Relaxed structures from a DFT study of Bi on N's site at the I2 stacking fault on (0001) in AlN (P63mc)

They can include metastable forms and reference structures, such as a clean host or a free molecule. Learned potentials proposed many of the starting structures, and made any amorphous part.

A guest at one site (Al120BiN119), relaxed in r2SCAN:
240
Lattice="9.3213 -5.3817 0 0 10.7633 0 -1.5536 -0.8969 24.9637" pbc="T T T"
N 4.661 -2.69 1.836
N 6.215 0.001 1.838
N 4.661 2.691 1.836
N 0.001 5.382 1.836
N 3.108 5.382 1.838
N 7.772 -2.691 1.85
N 0.001 0.001 1.856
N 3.105 -0.002 1.85
N 1.551 2.69 1.85
N 7.767 2.694 1.85
N 6.217 5.38 1.85
N 1.555 8.077 1.85
Al 6.211 -3.585 2.427
Al 1.552 -0.895 2.447
Al 4.665 -0.899 2.429
Al 7.769 -0.892 2.43
Al 0.001 1.792 2.447
Al 3.111 1.796 2.427
Al 6.21 1.792 2.43
Al 1.554 4.49 2.429
Al 4.657 4.482 2.43
Al 7.77 4.486 2.447
Al 0.001 7.172 2.427
Al 3.112 7.174 2.43
N 6.207 -3.583 4.313
N 4.668 -0.9 4.318
N 7.768 -0.889 4.318
N 3.115 1.799 4.313
N 6.208 1.791 4.318
N 1.554 4.493 4.318
N 4.654 4.481 4.318
N 0.001 7.167 4.313
N 3.114 7.172 4.318
N 1.551 -0.895 4.353
N 0.001 1.791 4.353
N 7.771 4.487 4.353
Al 4.658 -2.689 4.923
Al 7.75 -2.678 4.9
Al 3.127 0.01 4.9
Al 6.215 0.001 4.922
Al 1.572 2.703 4.9
Al 4.664 2.693 4.923
Al 7.767 2.67 4.9
Al 0.001 5.379 4.923
Al 3.108 5.382 4.922
Al 6.196 5.392 4.9
Al 1.555 8.051 4.9
Al 0 0.001 4.95
N 4.655 -2.687 6.818
N 7.737 -2.669 6.78
N 3.142 0.017 6.78
N 6.215 0 6.816
N 1.585 2.713 6.78
N 4.667 2.695 6.818
N 7.765 2.653 6.779
N 0.001 5.375 6.818
N 3.108 5.382 6.816
N 6.18 5.398 6.779
N 1.557 8.035 6.78
N 0 0.001 6.908
Al 1.641 -0.947 7.321
Al 0 1.895 7.321
Al 7.681 4.435 7.321
Al 6.209 -3.584 7.413
Al 4.671 -0.896 7.421
Al 7.763 -0.888 7.421
Al 3.114 1.798 7.413
Al 6.21 1.786 7.421
Al 1.559 4.493 7.421
Al 4.652 4.486 7.421
Al 0 7.169 7.413
Al 3.112 7.168 7.421
N 1.644 -0.948 9.178
N 0 1.898 9.178
N 7.679 4.433 9.178
N 6.218 -3.589 9.315
N 4.67 -0.899 9.315
N 7.766 -0.888 9.315
Al 0 0 9.254
N 3.104 1.792 9.315
N 6.208 1.788 9.315
N 1.557 4.494 9.315
N 4.652 4.483 9.315
N 0 7.18 9.315
N 3.114 7.169 9.315
Al 4.66 -2.69 9.919
Al 7.766 -2.686 9.919
Al 3.113 0.001 9.919
Al 6.215 0 9.917
Al 1.557 2.696 9.919
Al 4.662 2.692 9.919
Al 7.766 2.687 9.919
Al 0.001 5.381 9.919
Al 3.108 5.382 9.917
Al 6.21 5.382 9.919
Al 1.556 8.068 9.919
Bi 0.001 0.001 11.694
N 4.638 -2.677 11.836
N 7.688 -2.578 11.846
N 3.245 0.014 11.846
N 6.215 0 11.825
N 7.711 2.566 11.846
N 4.684 2.705 11.836
N 1.635 2.803 11.846
N 0.001 5.356 11.836
N 3.108 5.382 11.825
N 6.077 5.396 11.846
N 1.611 7.947 11.846
Al 3.089 -1.783 12.454
Al 6.147 -1.737 12.453
Al 7.753 0.811 12.453
Al 4.744 0.927 12.453
Al 0 3.567 12.454
Al 3.175 3.645 12.453
Al 6.233 3.599 12.454
Al 1.57 6.192 12.454
Al 4.578 6.309 12.453
Al 7.41 -4.277 12.605
Al 1.913 1.105 12.605
Al 0 8.556 12.605
N 3.096 -1.786 14.366
N 6.185 -1.783 14.374
N 4.685 0.918 14.374
N 7.775 0.867 14.374
N 0.001 3.575 14.366
N 3.138 3.598 14.374
N 6.227 3.595 14.365
N 1.548 6.248 14.374
N 4.638 6.3 14.374
N 7.69 -4.439 14.478
N 1.632 0.943 14.478
N 0.001 8.879 14.478
Al 1.551 -0.895 14.975
Al 4.644 -0.877 14.98
Al 7.76 -0.921 14.98
Al 0.001 1.791 14.975
Al 6.241 1.8 14.98
Al 1.563 4.46 14.98
Al 4.679 4.505 14.98
Al 7.771 4.487 14.975
Al 3.082 7.181 14.98
Al 6.152 -3.551 15.051
Al 3.171 1.831 15.051
Al 0.001 7.103 15.051
N 6.187 -3.571 16.922
N 1.553 -0.896 16.877
N 4.654 -0.887 16.878
N 7.764 -0.907 16.878
N 0.001 1.794 16.877
N 3.135 1.81 16.922
N 6.226 1.796 16.878
N 1.559 4.475 16.878
N 4.668 4.495 16.878
N 7.769 4.486 16.877
N 0.001 7.144 16.922
N 3.096 7.177 16.878
Al 7.763 -4.481 17.459
Al 3.102 -1.79 17.47
Al 6.205 -1.782 17.487
Al 1.559 0.901 17.46
Al 4.676 0.901 17.487
Al 7.763 0.883 17.487
Al 0 3.582 17.47
Al 3.118 3.6 17.487
Al 6.221 3.592 17.47
Al 1.559 6.265 17.487
Al 4.646 6.282 17.487
Al 0 8.964 17.459
N 7.767 -4.483 19.359
N 3.108 -1.794 19.365
N 6.213 -1.788 19.375
N 1.556 0.898 19.359
N 4.667 0.897 19.375
N 7.764 0.893 19.375
N 0 3.589 19.365
N 3.11 3.594 19.375
N 6.214 3.588 19.364
N 1.558 6.275 19.375
N 4.655 6.278 19.375
N 0 8.968 19.359
Al 1.552 -0.895 19.948
Al 0 1.792 19.948
Al 7.77 4.486 19.949
Al 6.215 -3.587 19.951
Al 4.659 -0.896 19.962
Al 7.769 -0.898 19.963
Al 3.108 1.795 19.951
Al 6.217 1.797 19.963
Al 1.553 4.483 19.962
Al 4.664 4.486 19.963
Al 0 7.176 19.951
Al 3.106 7.178 19.963
N 6.215 -3.588 21.845
N 1.553 -0.896 21.843
N 0 1.793 21.843
N 3.107 1.794 21.846
N 7.769 4.486 21.844
N 0 7.177 21.845
N 4.66 -0.896 21.852
N 7.769 -0.897 21.853
N 6.216 1.797 21.852
N 1.553 4.484 21.852
N 4.664 4.485 21.852
N 3.107 7.177 21.853
Al 7.769 -4.485 22.435
Al 3.105 -1.791 22.437
Al 6.214 -1.795 22.436
Al 1.553 0.897 22.434
Al 4.661 0.899 22.436
Al 7.769 0.899 22.438
Al 0.001 3.585 22.437
Al 3.109 3.588 22.436
Al 6.218 3.59 22.44
Al 1.552 6.28 22.436
Al 4.663 6.28 22.438
Al 0 8.971 22.435
N 7.768 -4.486 24.329
N 3.105 -1.792 24.328
N 6.214 -1.796 24.327
N 1.552 0.897 24.328
N 4.663 0.899 24.327
N 7.769 0.899 24.331
N 0.001 3.585 24.328
N 3.109 3.589 24.327
N 6.217 3.59 24.332
N 1.552 6.28 24.327
N 4.663 6.279 24.331
N -0.001 8.971 24.329
Al 6.217 -3.588 24.92
Al 1.552 -0.897 24.919
Al 4.661 -0.896 24.912
Al 7.768 -0.897 24.912
Al -0.001 1.793 24.919
Al 3.108 1.795 24.912
Al 6.215 1.796 24.92
Al 1.554 4.485 24.912
Al 4.663 4.484 24.92
Al 7.769 4.486 24.923
Al 0.001 7.178 24.92
Al 3.107 7.177 24.912

A guest at one site (Al120BiN119), relaxed in r2SCAN:
240
Lattice="9.3213 -5.3817 0 0 10.7633 0 -1.5536 -0.8969 24.9637" pbc="T T T"
N 4.662 -2.689 1.865
N 7.77 -2.692 1.865
N 0.001 0 1.867
N 3.108 0.001 1.866
N 6.214 0 1.863
N 1.555 2.691 1.866
N 4.66 2.69 1.862
N 7.767 2.69 1.865
N 0.002 5.381 1.865
N 3.107 5.381 1.863
N 6.214 5.381 1.865
N 1.554 8.075 1.865
Al 6.215 -3.588 2.452
Al 1.554 -0.896 2.456
Al 4.662 -0.897 2.455
Al 7.768 -0.897 2.45
Al 0.001 1.794 2.456
Al 3.108 1.794 2.456
Al 6.213 1.794 2.451
Al 1.555 4.485 2.455
Al 4.66 4.484 2.451
Al 7.768 4.484 2.454
Al 0.001 7.176 2.452
Al 3.108 7.176 2.45
N 6.216 -3.588 4.341
N 1.554 -0.897 4.349
N 4.663 -0.898 4.347
N 7.769 -0.897 4.34
N 0 1.794 4.349
N 3.108 1.794 4.349
N 6.213 1.793 4.34
N 1.554 4.487 4.347
N 4.66 4.484 4.34
N 7.766 4.484 4.347
N 0.001 7.177 4.341
N 3.108 7.176 4.34
Al 4.662 -2.695 4.931
Al 7.765 -2.689 4.933
Al -0.002 -0.001 4.933
Al 3.11 -0.001 4.934
Al 6.219 0.002 4.932
Al 1.554 2.694 4.934
Al 4.664 2.693 4.934
Al 7.767 2.686 4.931
Al -0.003 5.385 4.931
Al 3.111 5.385 4.932
Al 6.21 5.383 4.931
Al 1.554 8.069 4.933
N 4.664 -2.7 6.82
N 7.764 -2.688 6.825
N -0.006 -0.004 6.827
N 3.114 -0.004 6.827
N 6.224 0.002 6.82
N 1.554 2.698 6.827
N 4.666 2.694 6.826
N 7.765 2.682 6.82
N -0.006 5.389 6.82
N 3.114 5.389 6.82
N 6.205 5.383 6.82
N 1.554 8.067 6.825
Al 6.216 -3.592 7.425
Al 1.554 -0.903 7.402
Al 4.681 -0.908 7.394
Al 7.772 -0.896 7.426
Al -0.005 1.797 7.402
Al 3.113 1.797 7.402
Al 6.214 1.79 7.426
Al 1.554 4.508 7.394
Al 4.657 4.486 7.426
Al 7.748 4.473 7.394
Al -0.002 7.178 7.425
Al 3.11 7.178 7.426
N 6.223 -3.598 9.323
N 1.554 -0.897 9.292
N 4.704 -0.922 9.273
N 7.781 -0.899 9.323
N 0.001 1.794 9.292
N 3.107 1.794 9.293
N 6.206 1.784 9.323
N 1.554 4.535 9.273
N 4.648 4.482 9.323
N 7.725 4.46 9.273
N -0.004 7.188 9.323
N 3.112 7.188 9.323
Al -0.052 -0.03 9.811
Al 3.16 -0.03 9.811
Al 1.554 2.752 9.811
Al 4.675 -2.694 9.918
Al 7.775 -2.694 9.922
Al 6.224 -0.01 9.918
Al 4.655 2.687 9.922
Al 7.755 2.687 9.918
Al 0.004 5.395 9.918
Al 3.104 5.395 9.918
Al 6.205 5.372 9.918
Al 1.554 8.08 9.922
N -0.069 -0.04 11.691
N 3.177 -0.04 11.691
N 1.554 2.771 11.691
N 4.673 -2.693 11.827
N 7.774 -2.694 11.837
N 6.222 -0.009 11.827
N 4.656 2.688 11.838
N 7.757 2.689 11.827
N 0.005 5.393 11.827
N 3.103 5.393 11.827
N 6.207 5.373 11.827
N 1.554 8.079 11.837
Al 1.554 0.897 11.92
Al 7.763 -4.487 12.437
Al 3.112 -1.797 12.437
Al 4.666 0.894 12.437
Al 7.768 0.897 12.432
Al 0 3.593 12.437
Al 3.108 3.593 12.437
Al 4.661 6.279 12.432
Al -0.004 8.967 12.437
Al 6.217 -1.795 12.45
Al 6.212 3.586 12.45
Al 1.554 6.282 12.45
Bi 1.554 0.897 14.309
N 7.768 0.897 14.337
N 4.661 6.279 14.337
N 7.628 -4.476 14.367
N 3.17 -1.919 14.367
N 6.195 -1.783 14.372
N 4.801 0.905 14.367
N 6.234 3.599 14.372
N -0.077 3.705 14.367
N 3.185 3.705 14.367
N 1.554 6.256 14.372
N -0.062 8.844 14.367
Al 6.127 -3.566 14.976
Al 4.642 -0.886 14.991
Al 7.705 -0.832 14.976
Al 6.302 1.816 14.976
Al 1.554 4.463 14.991
Al 4.724 4.55 14.976
Al 7.787 4.496 14.991
Al -0.024 7.089 14.976
Al 3.132 7.089 14.976
Al 1.554 -1.345 15.122
Al -0.388 2.018 15.122
Al 3.496 2.018 15.122
N 6.194 -3.58 16.883
N 4.653 -0.892 16.896
N 7.751 -0.883 16.883
N 6.236 1.802 16.883
N 1.554 4.476 16.896
N 4.678 4.499 16.883
N 7.776 4.489 16.895
N -0.003 7.153 16.883
N 3.111 7.153 16.883
N 1.554 -1.001 16.978
N -0.09 1.846 16.978
N 3.198 1.846 16.978
Al 1.554 0.897 17.375
Al 7.728 -4.491 17.528
Al 3.133 -1.825 17.528
Al 6.209 -1.791 17.486
Al 4.701 0.89 17.528
Al 7.768 0.897 17.498
Al -0.014 3.626 17.528
Al 3.122 3.626 17.528
Al 6.22 3.591 17.486
Al 1.554 6.273 17.486
Al 4.661 6.279 17.498
Al -0.025 8.938 17.528
N 1.554 0.897 19.322
N 7.75 -4.494 19.408
N 3.125 -1.805 19.408
N 6.219 -1.796 19.382
N 4.679 0.887 19.408
N 7.768 0.897 19.388
N 0 3.608 19.408
N 3.108 3.608 19.408
N 6.211 3.585 19.382
N 1.554 6.283 19.382
N 4.661 6.279 19.388
N -0.017 8.959 19.408
Al 1.554 -0.891 19.946
Al 0.006 1.791 19.946
Al 3.102 1.791 19.946
Al 6.21 -3.585 19.989
Al 4.67 -0.902 19.993
Al 7.763 -0.894 19.989
Al 6.22 1.797 19.989
Al 1.554 4.496 19.993
Al 4.666 4.488 19.989
Al 7.759 4.479 19.993
Al 0 7.17 19.989
Al 3.108 7.17 19.989
N 1.554 -0.894 21.849
N 0.003 1.792 21.849
N 3.105 1.792 21.85
N 6.212 -3.585 21.876
N 4.664 -0.899 21.878
N 7.764 -0.896 21.876
N 6.218 1.797 21.876
N 1.554 4.488 21.878
N 4.665 4.486 21.876
N 7.765 4.483 21.878
N 0.001 7.172 21.876
N 3.107 7.171 21.876
Al 1.554 0.897 22.446
Al 7.772 -4.482 22.453
Al 3.104 -1.792 22.452
Al 6.214 -1.794 22.469
Al 4.658 0.899 22.452
Al 7.768 0.897 22.467
Al 0 3.583 22.452
Al 3.108 3.584 22.452
Al 6.216 3.588 22.469
Al 1.554 6.278 22.469
Al 4.661 6.279 22.467
Al 0.004 8.972 22.453
N 7.77 -4.484 24.346
N 3.105 -1.793 24.345
N 1.554 0.897 24.341
N 4.66 0.898 24.345
N 0 3.585 24.345
N 3.108 3.586 24.345
N 0.002 8.971 24.346
N 6.215 -1.794 24.356
N 7.768 0.897 24.354
N 6.215 3.588 24.356
N 1.554 6.279 24.356
N 4.661 6.279 24.354
Al 3.108 -3.586 24.939
Al 6.217 -3.589 24.939
Al -1.551 -0.896 24.938
Al 1.554 -0.895 24.937
Al 4.659 -0.896 24.935
Al 0.002 1.793 24.937
Al 3.106 1.793 24.935
Al 6.213 1.793 24.939
Al -1.551 4.484 24.939
Al 1.554 4.482 24.935
Al 4.66 4.484 24.939
Al 0.001 7.178 24.939

A guest at one site (Al120BiN119), relaxed in r2SCAN:
240
Lattice="9.3213 -5.3817 0 0 10.7633 0 -1.5536 -0.8969 24.9637" pbc="T T T"
N 4.661 -2.7 1.826
N 7.761 -2.686 1.826
N -0.007 -0.005 1.818
N 6.222 -0.005 1.818
N 7.776 2.696 1.826
N -0.008 5.385 1.826
N 3.108 5.39 1.818
N 6.223 5.385 1.826
N 1.555 8.063 1.826
N 3.108 0.001 1.856
N 1.555 2.69 1.856
N 4.66 2.69 1.856
Al 6.215 -3.588 2.43
Al 1.536 -0.91 2.406
Al 4.68 -0.91 2.406
Al 7.769 -0.898 2.432
Al -0.019 1.784 2.406
Al 3.108 1.794 2.448
Al 6.235 1.784 2.406
Al 1.553 4.507 2.406
Al 4.663 4.506 2.406
Al 7.768 4.484 2.432
Al 0.001 7.175 2.43
Al 3.108 7.176 2.432
N 6.215 -3.588 4.322
N 1.523 -0.921 4.285
N 4.693 -0.921 4.285
N 7.769 -0.898 4.327
N -0.035 1.778 4.285
N 6.251 1.778 4.285
N 1.55 4.523 4.285
N 4.666 4.523 4.285
N 7.768 4.484 4.327
N 0.001 7.175 4.322
N 3.108 7.176 4.327
N 3.108 1.793 4.392
Al 3.108 -0.094 4.816
Al 1.473 2.737 4.816
Al 4.742 2.737 4.816
Al 4.665 -2.701 4.926
Al 7.758 -2.689 4.926
Al 0.001 0 4.926
Al 6.214 0 4.926
Al 7.779 2.692 4.926
Al -0.006 5.39 4.926
Al 3.108 5.381 4.926
Al 6.222 5.39 4.926
Al 1.55 8.062 4.926
N 3.108 -0.099 6.667
N 1.469 2.74 6.667
N 4.746 2.74 6.667
N 4.659 -2.709 6.82
N 7.754 -2.68 6.82
N 0.023 0.013 6.835
N 6.192 0.013 6.835
Al 3.108 1.793 6.776
N 7.782 2.701 6.82
N -0.016 5.388 6.82
N 3.108 5.355 6.835
N 6.231 5.388 6.82
N 1.557 8.054 6.82
Al 6.215 -3.588 7.421
Al 1.576 -0.91 7.423
Al 4.64 -0.91 7.423
Al 7.751 -0.888 7.425
Al 0 1.819 7.423
Al 6.215 1.819 7.423
Al 1.532 4.472 7.423
Al 4.683 4.472 7.423
Al 7.785 4.494 7.425
Al 0.001 7.175 7.421
Al 3.108 7.156 7.425
Bi 3.108 1.793 9.217
N 6.215 -3.588 9.32
N 1.519 -1.029 9.339
N 4.697 -1.029 9.339
N 7.729 -0.875 9.33
N -0.131 1.829 9.338
N 6.347 1.829 9.339
N 7.807 4.507 9.33
N 1.458 4.581 9.339
N 4.758 4.581 9.339
N 3.108 7.13 9.33
N 0.001 7.175 9.32
Al 4.67 -2.785 9.936
Al 7.683 -2.652 9.936
Al 0.041 0.023 9.923
Al 6.175 0.023 9.923
Al 7.854 2.73 9.936
Al 3.108 5.335 9.923
Al -0.077 5.436 9.937
Al 6.292 5.436 9.936
Al 1.546 7.978 9.936
Al 3.108 -0.416 10.12
Al 1.195 2.898 10.12
Al 5.021 2.898 10.12
N 0.021 0.011 11.842
N 6.195 0.011 11.842
N 3.108 5.358 11.842
N 4.653 -2.725 11.859
N 7.744 -2.667 11.859
N 7.793 2.714 11.859
N -0.033 5.391 11.859
N 6.248 5.391 11.859
N 1.563 8.039 11.859
N 3.108 -0.094 11.983
N 1.473 2.737 11.983
N 4.742 2.737 11.983
Al 7.791 -4.465 12.46
Al 3.108 -1.873 12.547
Al 6.186 -1.785 12.46
Al 1.557 0.898 12.476
Al 4.658 0.898 12.476
Al 7.746 0.916 12.46
Al -0.067 3.626 12.547
Al 3.108 3.584 12.476
Al 6.283 3.626 12.547
Al 1.548 6.249 12.46
Al 4.667 6.249 12.46
Al 0.029 8.979 12.46
N 7.779 -4.477 14.37
N 3.108 -1.828 14.427
N 6.202 -1.789 14.37
N 1.555 0.897 14.39
N 4.66 0.897 14.391
N 7.758 0.905 14.37
N -0.029 3.604 14.427
N 3.108 3.587 14.391
N 6.244 3.604 14.427
N 1.552 6.265 14.37
N 4.663 6.265 14.37
N 0.013 8.974 14.37
Al 6.215 -3.588 14.971
Al 1.56 -0.898 14.991
Al 4.655 -0.898 14.991
Al 7.743 -0.883 14.998
Al 0.003 1.799 14.991
Al 3.108 1.793 14.99
Al 6.212 1.799 14.991
Al 1.551 4.479 14.991
Al 4.665 4.479 14.991
Al 7.794 4.499 14.998
Al 3.108 7.145 14.998
Al 0.001 7.175 14.971
N 6.215 -3.588 16.868
N 1.555 -0.898 16.88
N 4.66 -0.898 16.881
N 7.758 -0.891 16.885
N 0.001 1.794 16.88
N 3.107 1.793 16.881
N 6.215 1.795 16.881
N 1.553 4.484 16.881
N 4.662 4.483 16.881
N 7.779 4.49 16.885
N 0.001 7.175 16.868
N 3.108 7.163 16.885
Al 7.77 -4.481 17.469
Al 3.107 -1.799 17.463
Al 6.21 -1.796 17.469
Al 1.554 0.897 17.468
Al 4.661 0.897 17.468
Al 7.767 0.901 17.469
Al -0.004 3.59 17.463
Al 3.107 3.587 17.468
Al 6.22 3.59 17.463
Al 1.551 6.275 17.469
Al 4.665 6.275 17.469
Al 0.005 8.968 17.469
N 7.768 -4.483 19.359
N 3.107 -1.795 19.356
N 6.213 -1.796 19.359
N 1.554 0.896 19.359
N 4.661 0.896 19.359
N 7.769 0.898 19.358
N -0.001 3.587 19.356
N 3.107 3.587 19.359
N 6.217 3.589 19.356
N 1.552 6.277 19.359
N 4.663 6.278 19.358
N 0.002 8.968 19.359
Al 6.215 -3.589 19.949
Al 1.555 -0.897 19.947
Al 4.659 -0.898 19.946
Al 7.768 -0.897 19.944
Al 0.001 1.794 19.947
Al 3.107 1.793 19.948
Al 6.214 1.794 19.944
Al 1.553 4.483 19.946
Al 4.662 4.483 19.944
Al 7.77 4.485 19.946
Al 0 7.176 19.949
Al 3.108 7.175 19.944
N 6.216 -3.589 21.837
N 1.555 -0.896 21.839
N 4.659 -0.897 21.838
N 7.77 -0.898 21.834
N 0.002 1.793 21.839
N 3.106 1.793 21.839
N 6.213 1.793 21.835
N 1.554 4.482 21.838
N 4.66 4.483 21.835
N 7.77 4.485 21.838
N 0 7.177 21.837
N 3.108 7.176 21.834
Al 7.77 -4.484 22.428
Al 3.106 -1.795 22.428
Al 6.215 -1.794 22.421
Al 1.554 0.897 22.432
Al 4.66 0.898 22.427
Al 7.768 0.897 22.422
Al 0 3.586 22.428
Al 3.108 3.586 22.427
Al 6.215 3.587 22.42
Al 1.554 6.279 22.421
Al 4.661 6.278 22.422
Al 0.002 8.97 22.428
N 7.77 -4.483 24.321
N 3.105 -1.795 24.321
N 6.215 -1.794 24.307
N 1.554 0.897 24.327
N 4.66 0.899 24.321
N 7.768 0.896 24.31
N -0.001 3.585 24.321
N 3.109 3.585 24.321
N 6.215 3.587 24.307
N 1.554 6.278 24.307
N 4.661 6.278 24.31
N 0.004 8.969 24.321
Al 6.211 -3.585 24.901
Al 1.554 -0.897 24.917
Al 4.665 -0.899 24.898
Al 7.763 -0.895 24.902
Al 0.001 1.793 24.917
Al 3.107 1.793 24.916
Al 6.219 1.797 24.902
Al 1.554 4.488 24.898
Al 4.666 4.486 24.902
Al 7.765 4.482 24.898
Al 0.001 7.17 24.901
Al 3.107 7.17 24.902

A guest at one site (Al120BiN119), relaxed in r2SCAN:
240
Lattice="9.3213 -5.3817 0 0 10.7633 0 -1.5536 -0.8969 24.9637" pbc="T T T"
Al 4.662 -2.69 -0.001
Al 0 0 -0.001
Al 0.002 5.381 -0.001
N 4.662 -2.691 1.884
N 7.769 -2.691 1.882
N 0.001 0 1.885
N 3.108 0.002 1.875
N 6.216 0.002 1.874
N 1.556 2.69 1.875
N 4.662 2.691 1.869
N 7.767 2.69 1.873
N 0.001 5.382 1.884
N 3.11 5.382 1.874
N 6.213 5.381 1.874
N 1.555 8.073 1.882
Al 6.215 -3.589 2.467
Al 1.556 -0.896 2.469
Al 4.662 -0.894 2.465
Al 7.768 -0.896 2.469
Al 0.002 1.795 2.469
Al 3.109 1.795 2.464
Al 6.214 1.795 2.464
Al 1.557 4.484 2.465
Al 4.662 4.484 2.464
Al 7.766 4.484 2.465
Al 0 7.177 2.467
Al 3.108 7.174 2.469
N 6.216 -3.589 4.355
N 1.555 -0.897 4.358
N 4.663 -0.896 4.355
N 7.769 -0.897 4.357
N 0.001 1.794 4.358
N 3.109 1.795 4.355
N 6.215 1.794 4.354
N 1.556 4.485 4.355
N 4.661 4.485 4.354
N 7.767 4.484 4.355
N 0 7.177 4.355
N 3.108 7.176 4.357
Al 4.663 -2.691 4.944
Al 7.767 -2.692 4.945
Al -0.001 -0.001 4.945
Al 3.109 0 4.944
Al 6.216 0 4.946
Al 1.555 2.692 4.944
Al 4.663 2.692 4.943
Al 7.769 2.69 4.945
Al 0.002 5.383 4.944
Al 3.109 5.383 4.946
Al 6.215 5.383 4.945
Al 1.553 8.072 4.945
N 4.665 -2.691 6.833
N 7.767 -2.693 6.834
N -0.003 -0.002 6.835
N 3.108 -0.002 6.833
N 6.219 -0.002 6.836
N 1.553 2.692 6.833
N 4.664 2.692 6.833
N 7.771 2.689 6.833
N 0.002 5.385 6.833
N 3.109 5.386 6.836
N 6.214 5.385 6.833
N 1.552 8.072 6.834
Al 6.215 -3.588 7.433
Al 1.552 -0.899 7.42
Al 4.664 -0.899 7.42
Al 7.776 -0.901 7.422
Al -0.002 1.793 7.42
Al 3.108 1.794 7.415
Al 6.218 1.793 7.421
Al 1.554 4.488 7.42
Al 4.662 4.488 7.421
Al 7.761 4.481 7.423
Al 0.001 7.176 7.433
Al 3.108 7.184 7.422
N 6.215 -3.588 9.33
N 1.548 -0.896 9.309
N 4.668 -0.896 9.309
N 7.787 -0.907 9.311
N -0.002 1.788 9.309
N 3.108 1.794 9.301
N 6.218 1.788 9.309
N 1.558 4.491 9.309
N 4.658 4.491 9.309
N 7.75 4.474 9.311
N 0.001 7.176 9.33
N 3.108 7.197 9.311
Al 4.663 -2.682 9.921
Al 7.775 -2.696 9.92
Al -0.019 -0.011 9.882
Al 3.108 -0.003 9.882
Al 6.236 -0.012 9.882
Al 1.552 2.693 9.882
Al 4.664 2.693 9.882
Al 7.762 2.686 9.921
Al 0.009 5.379 9.921
Al 3.108 5.406 9.882
Al 6.208 5.379 9.921
Al 1.554 8.081 9.92
N 4.664 -2.674 11.831
N 7.782 -2.701 11.831
N -0.042 -0.025 11.771
N 3.108 0.002 11.782
N 6.259 -0.025 11.771
N 1.556 2.69 11.782
N 4.66 2.69 11.783
N 7.756 2.681 11.831
N 0.017 5.376 11.831
N 3.108 5.432 11.771
N 6.2 5.376 11.831
N 1.552 8.09 11.831
Al 1.503 0.868 12.319
Al 4.713 0.868 12.319
Al 3.108 3.647 12.319
Al 7.758 -4.498 12.432
Al 3.108 -1.777 12.441
Al 6.232 -1.796 12.432
Al 7.78 0.884 12.432
Al 0.016 3.58 12.441
Al 6.201 3.58 12.441
Al 1.561 6.295 12.432
Al 4.656 6.295 12.432
Al -0.016 8.967 12.432
N 1.487 0.858 14.188
N 4.729 0.859 14.188
N 3.108 3.666 14.188
N 7.757 -4.502 14.34
N 6.237 -1.795 14.34
N 7.781 0.88 14.34
N 1.564 6.298 14.34
N 4.653 6.298 14.34
N -0.02 8.968 14.34
N 3.108 -1.766 14.363
Al 3.108 1.794 14.433
N 0.025 3.575 14.363
N 6.192 3.575 14.363
Al 6.215 -3.587 14.943
Al 1.533 -0.885 14.949
Al 4.683 -0.885 14.949
Al 0 1.77 14.949
Al 6.216 1.77 14.949
Al 1.575 4.498 14.949
Al 4.641 4.498 14.949
Al 0.001 7.176 14.943
Al 7.79 -0.908 14.964
Al 7.748 4.473 14.964
Al 3.108 7.2 14.964
N 6.215 -3.587 16.839
Bi 3.108 1.794 16.824
N 0.001 7.176 16.839
N 1.46 -0.997 16.867
N 4.757 -0.997 16.867
N 7.805 -0.917 16.873
N -0.133 1.763 16.867
N 6.35 1.763 16.867
N 7.733 4.464 16.873
N 1.515 4.618 16.867
N 4.702 4.618 16.867
N 3.108 7.218 16.873
Al 7.678 -4.516 17.467
Al 6.288 -1.856 17.467
Al 3.108 -1.748 17.468
Al 7.86 0.866 17.467
Al 0.041 3.565 17.468
Al 6.176 3.565 17.468
Al 1.537 6.374 17.467
Al 4.68 6.374 17.467
Al -0.072 8.907 17.467
Al 1.169 0.675 17.644
Al 5.047 0.675 17.644
Al 3.108 4.033 17.644
N 7.748 -4.494 19.375
N 3.108 -1.779 19.381
N 6.234 -1.807 19.375
N 7.79 0.888 19.375
N 0.014 3.581 19.381
N 6.203 3.581 19.381
N 1.552 6.302 19.375
N 4.664 6.302 19.375
N -0.017 8.956 19.375
N 1.466 0.846 19.49
N 4.75 0.846 19.49
N 3.108 3.691 19.49
Al 3.108 1.794 19.89
Al 6.215 -3.587 19.989
Al 1.54 -0.938 20.026
Al 4.676 -0.938 20.026
Al 7.778 -0.902 19.976
Al -0.042 1.802 20.026
Al 6.258 1.802 20.026
Al 1.526 4.518 20.026
Al 4.69 4.518 20.026
Al 7.76 4.48 19.976
Al 0.001 7.176 19.989
Al 3.108 7.186 19.976
N 3.108 1.794 21.827
N 6.215 -3.587 21.88
N 1.554 -0.919 21.904
N 4.663 -0.919 21.904
N 7.766 -0.895 21.873
N -0.019 1.805 21.904
N 6.235 1.805 21.904
N 1.536 4.497 21.904
N 4.681 4.497 21.904
N 7.772 4.487 21.873
N 0.001 7.176 21.88
N 3.108 7.173 21.873
Al 1.558 0.899 22.442
Al 4.658 0.899 22.442
Al 3.108 3.584 22.442
Al 7.762 -4.488 22.482
Al 3.108 -1.805 22.489
Al 6.222 -1.797 22.482
Al 7.776 0.893 22.482
Al -0.009 3.594 22.489
Al 6.226 3.594 22.489
Al 1.555 6.287 22.482
Al 4.662 6.287 22.482
Al -0.005 8.966 22.482
N 1.556 0.898 24.344
N 4.66 0.898 24.344
N 3.108 3.586 24.344
N 7.765 -4.488 24.368
N 3.108 -1.797 24.372
N 6.22 -1.795 24.368
N 7.773 0.894 24.368
N -0.002 3.59 24.372
N 6.219 3.59 24.372
N 1.556 6.284 24.368
N 4.661 6.284 24.368
N -0.004 8.968 24.368
Al 1.554 -0.893 24.946
Al 4.663 -0.893 24.946
Al 0.004 1.792 24.946
Al 3.108 1.794 24.939
Al 6.213 1.792 24.946
Al 1.558 4.484 24.946
Al 4.658 4.484 24.946
Al 6.215 -3.587 24.96
Al 0.001 7.176 24.96
